Relaxed crystal structures

Sr5Ti5O13 (P-1), relaxed in r2SCAN:
{"group": "P-1", "cell": {"a": 5.55, "b": 6.788, "c": 8.734, "alpha": 74.98, "beta": 71.61, "gamma": 89.78}, "sites": [["Sr", "1a", 0, 0, 0], ["Sr", "2i", 0.2045, 0.8043, 0.6017], ["Sr", "2i", 0.4051, 0.593, 0.1973], ["Ti", "1c", 0, 0.5, 0], ["Ti", "2i", 0.2037, 0.2954, 0.6094], ["Ti", "2i", 0.3922, 0.1051, 0.206], ["O", "1h", 0.5, 0.5, 0.5], ["O", "2i", 0.0873, 0.4324, 0.7844], ["O", "2i", 0.1181, 0.8795, 0.2958], ["O", "2i", 0.2025, 0.2799, 0.0825], ["O", "2i", 0.2838, 0.204, 0.4009], ["O", "2i", 0.3064, 0.703, 0.9099], ["O", "2i", 0.3873, 0.0971, 0.7104]]}

Sr5Ti5O13 (P4/m), relaxed in r2SCAN:
{"group": "P4/m", "cell": {"a": 8.719, "c": 3.916}, "sites": [["Sr", "1d", 0.5, 0.5, 0.5], ["Sr", "4k", 0.1061, 0.288, 0.5], ["Ti", "1a", 0, 0, 0], ["Ti", "4j", 0.4011, 0.1991, 0], ["O", "1b", 0, 0, 0.5], ["O", "4j", 0.2142, 0.0766, 0], ["O", "4j", 0.2969, 0.392, 0], ["O", "4k", 0.4154, 0.1793, 0.5]]}

SrVO3 (Pm-3m), relaxed in PBEsol:
{"group": "Pm-3m", "cell": {"a": 3.81}, "sites": [["Sr", "1a", 0, 0, 0], ["V", "1b", 0.5, 0.5, 0.5], ["O", "3c", 0, 0.5, 0.5]]}
